Relaxed structures from a DFT study of a free-standing (001) film of 6 cation layers cut from polar orthorhombic (Pca21) HfO2; polar axis c, with 2 × (OH⁻ added on the positive face and H⁺ added on the negative face) per 26 Å² cell, faces named by its polarization as cut

They can include metastable forms, forms that only their symmetry keeps from distorting, and reference structures, such as a clean host or a free molecule. Many lattices were held, and may come from another functional. Learned potentials proposed many of the starting structures, and made any amorphous part.

A film (4 H, 12 Hf and 26 O atoms), relaxed in r2SCAN+rVV10:
42
Lattice="5.0147 0 0 0 5.2247 0 0 0 30.6" pbc="T T F"
H 2.716 1.95 6.987
O 3.287 1.324 7.441
H 4.529 4.588 7.426
O 3.859 3.896 7.599
O 0.665 0.735 8.324
Hf 2.404 5.061 8.677
Hf 4.608 2.312 8.912
O 1.315 3.383 9.118
O 3.05 1.24 10.022
O 3.545 3.96 10.205
O 0.28 1.803 10.903
Hf 2.021 2.825 11.152
Hf 4.194 0.211 11.593
O 0.932 4.426 11.789
O 2.64 1.366 12.578
O 3.169 3.868 12.78
O 4.896 0.802 13.529
Hf 1.631 5.006 13.756
Hf 3.787 2.394 14.18
O 0.523 3.413 14.397
O 2.242 1.251 15.169
O 2.77 3.97 15.365
O 4.492 1.811 16.125
Hf 1.226 2.832 16.35
Hf 3.383 0.22 16.772
O 0.119 4.424 16.994
O 1.843 1.361 17.756
O 2.37 3.864 17.964
O 4.091 0.81 18.715
Hf 0.82 5.015 18.936
Hf 2.988 2.387 19.382
O 4.722 3.44 19.612
O 1.452 1.248 20.342
O 1.958 3.962 20.549
O 3.751 1.789 21.338
Hf 0.379 2.934 21.591
Hf 2.599 0.185 21.878
O 4.249 4.419 22.224
O 1.358 1.563 22.967
O 1.581 4.098 23.186
H 1.75 2.212 23.571
H 0.876 4.601 23.613

A film (4 H, 12 Hf and 26 O atoms), relaxed in r2SCAN+rVV10:
42
Lattice="5.0147 0 0 0 5.2247 0 0 0 30.6" pbc="T T F"
H 2.741 2.075 7.022
H 4.544 4.711 7.445
O 3.313 1.45 7.474
O 3.878 4.021 7.632
O 0.691 0.867 8.357
Hf 2.427 5.19 8.712
Hf 4.632 2.44 8.947
O 1.337 3.514 9.154
O 3.073 1.37 10.057
O 3.568 4.089 10.24
O 0.304 1.93 10.937
Hf 2.043 2.954 11.187
Hf 4.217 0.339 11.628
O 0.954 4.554 11.825
O 2.663 1.495 12.612
O 3.191 3.996 12.815
O 4.918 0.93 13.565
Hf 1.654 5.135 13.791
Hf 3.809 2.523 14.215
O 0.545 3.542 14.433
O 2.264 1.381 15.201
O 2.793 4.102 15.398
O 4.512 1.941 16.166
Hf 1.248 2.96 16.384
Hf 3.404 0.348 16.809
O 0.14 4.553 17.035
O 1.866 1.487 17.784
O 2.395 3.988 17.987
O 4.103 0.929 18.774
Hf 0.841 5.144 18.971
Hf 3.015 2.529 19.413
O 4.755 3.553 19.662
O 1.491 1.394 20.36
O 1.986 4.113 20.543
O 3.722 1.968 21.446
Hf 0.427 3.042 21.653
Hf 2.633 0.293 21.888
O 4.369 4.616 22.243
O 1.18 1.46 22.968
H 0.512 0.769 23.148
O 1.748 4.031 23.125
H 2.319 3.405 23.578

A film (4 H, 12 Hf and 26 O atoms), relaxed in r2SCAN+rVV10:
42
Lattice="5.0147 0 0 0 5.2247 0 0 0 30.6" pbc="T T F"
H 2.289 4.613 7.016
H 0.484 2.025 7.451
O 1.72 3.987 7.472
O 1.152 1.334 7.629
O 4.344 3.399 8.358
Hf 2.605 2.5 8.709
Hf 0.401 4.976 8.945
O 3.695 0.824 9.151
O 1.96 3.905 10.054
O 1.465 1.4 10.238
O 4.73 4.466 10.937
Hf 2.99 0.264 11.186
Hf 0.817 2.875 11.627
O 4.079 1.865 11.824
O 2.371 4.029 12.612
O 1.842 1.305 12.813
O 0.116 3.464 13.564
Hf 3.38 2.443 13.79
Hf 1.225 5.056 14.215
O 4.49 0.851 14.433
O 2.77 3.914 15.201
O 2.242 1.409 15.398
O 0.523 4.472 16.166
Hf 3.787 0.267 16.384
Hf 1.632 2.88 16.81
O 4.896 1.859 17.035
O 3.171 4.018 17.786
O 2.641 1.294 17.987
O 0.934 3.458 18.776
Hf 4.196 2.448 18.972
Hf 2.022 5.059 19.414
O 0.282 0.856 19.662
O 3.547 3.923 20.362
O 3.052 1.417 20.545
O 1.317 4.499 21.447
Hf 4.611 0.346 21.654
Hf 2.406 2.822 21.89
O 0.668 1.923 22.241
O 3.858 3.99 22.971
O 3.292 1.336 23.127
H 4.526 3.299 23.15
H 2.724 0.709 23.584

A film (4 H, 12 Hf and 26 O atoms), relaxed in r2SCAN+rVV10:
42
Lattice="5.0147 0 0 0 5.2247 0 0 0 30.6" pbc="T T F"
H 2.189 4.709 7.007
O 1.649 4.072 7.48
O 1.109 1.414 7.724
H 4.887 2.865 7.738
O 4.28 3.479 8.206
Hf 2.441 2.502 8.678
Hf 0.419 5.175 8.926
O 3.653 0.914 9.171
O 1.896 3.969 10.04
O 1.399 1.45 10.27
O 4.657 4.498 10.902
Hf 2.958 0.319 11.191
Hf 0.763 2.96 11.638
O 4.047 1.907 11.852
O 2.324 4.096 12.615
O 1.799 1.376 12.829
O 0.058 3.557 13.559
Hf 3.333 2.509 13.8
Hf 1.182 5.132 14.226
O 4.453 0.935 14.458
O 2.725 3.987 15.209
O 2.199 1.481 15.413
O 0.475 4.539 16.174
Hf 3.744 0.341 16.398
Hf 1.588 2.954 16.822
O 4.856 1.929 17.053
O 3.126 4.091 17.797
O 2.598 1.368 18.001
O 0.889 3.535 18.787
Hf 4.152 2.524 18.985
Hf 1.978 5.135 19.426
O 0.239 0.934 19.677
O 3.502 4 20.372
O 3.009 1.494 20.557
O 1.273 4.576 21.46
Hf 4.568 0.425 21.666
Hf 2.363 2.9 21.902
O 0.626 2 22.255
O 3.814 4.068 22.981
O 3.249 1.414 23.14
H 4.481 3.378 23.164
H 2.679 0.788 23.593

A film (4 H, 12 Hf and 26 O atoms), relaxed in r2SCAN+rVV10:
42
Lattice="5.0147 0 0 0 5.2247 0 0 0 30.6" pbc="T T F"
H 2.717 2.045 6.989
O 3.286 1.419 7.444
H 4.524 4.682 7.425
O 3.856 3.99 7.601
O 0.664 0.831 8.33
Hf 2.402 5.156 8.681
Hf 4.607 2.409 8.917
O 1.314 3.479 9.121
O 3.049 1.336 10.026
O 3.545 4.056 10.207
O 0.278 1.901 10.909
Hf 2.02 2.921 11.156
Hf 4.195 0.306 11.596
O 0.934 4.525 11.791
O 2.641 1.462 12.581
O 3.17 3.963 12.782
O 4.896 0.894 13.534
Hf 1.633 5.102 13.758
Hf 3.79 2.49 14.182
O 0.528 3.505 14.397
O 2.245 1.346 15.171
O 2.774 4.066 15.366
O 4.494 1.909 16.129
Hf 1.23 2.926 16.351
Hf 3.388 0.315 16.772
O 0.127 4.523 16.991
O 1.848 1.456 17.757
O 2.376 3.958 17.963
O 4.094 0.9 18.718
Hf 0.826 5.109 18.935
Hf 2.995 2.482 19.381
O 4.732 3.529 19.607
O 1.459 1.342 20.342
O 1.966 4.057 20.546
O 3.757 1.885 21.337
Hf 0.388 3.025 21.588
Hf 2.608 0.278 21.875
O 4.26 4.515 22.216
O 1.365 1.653 22.967
O 1.591 4.188 23.183
H 1.758 2.303 23.57
H 0.888 4.692 23.611
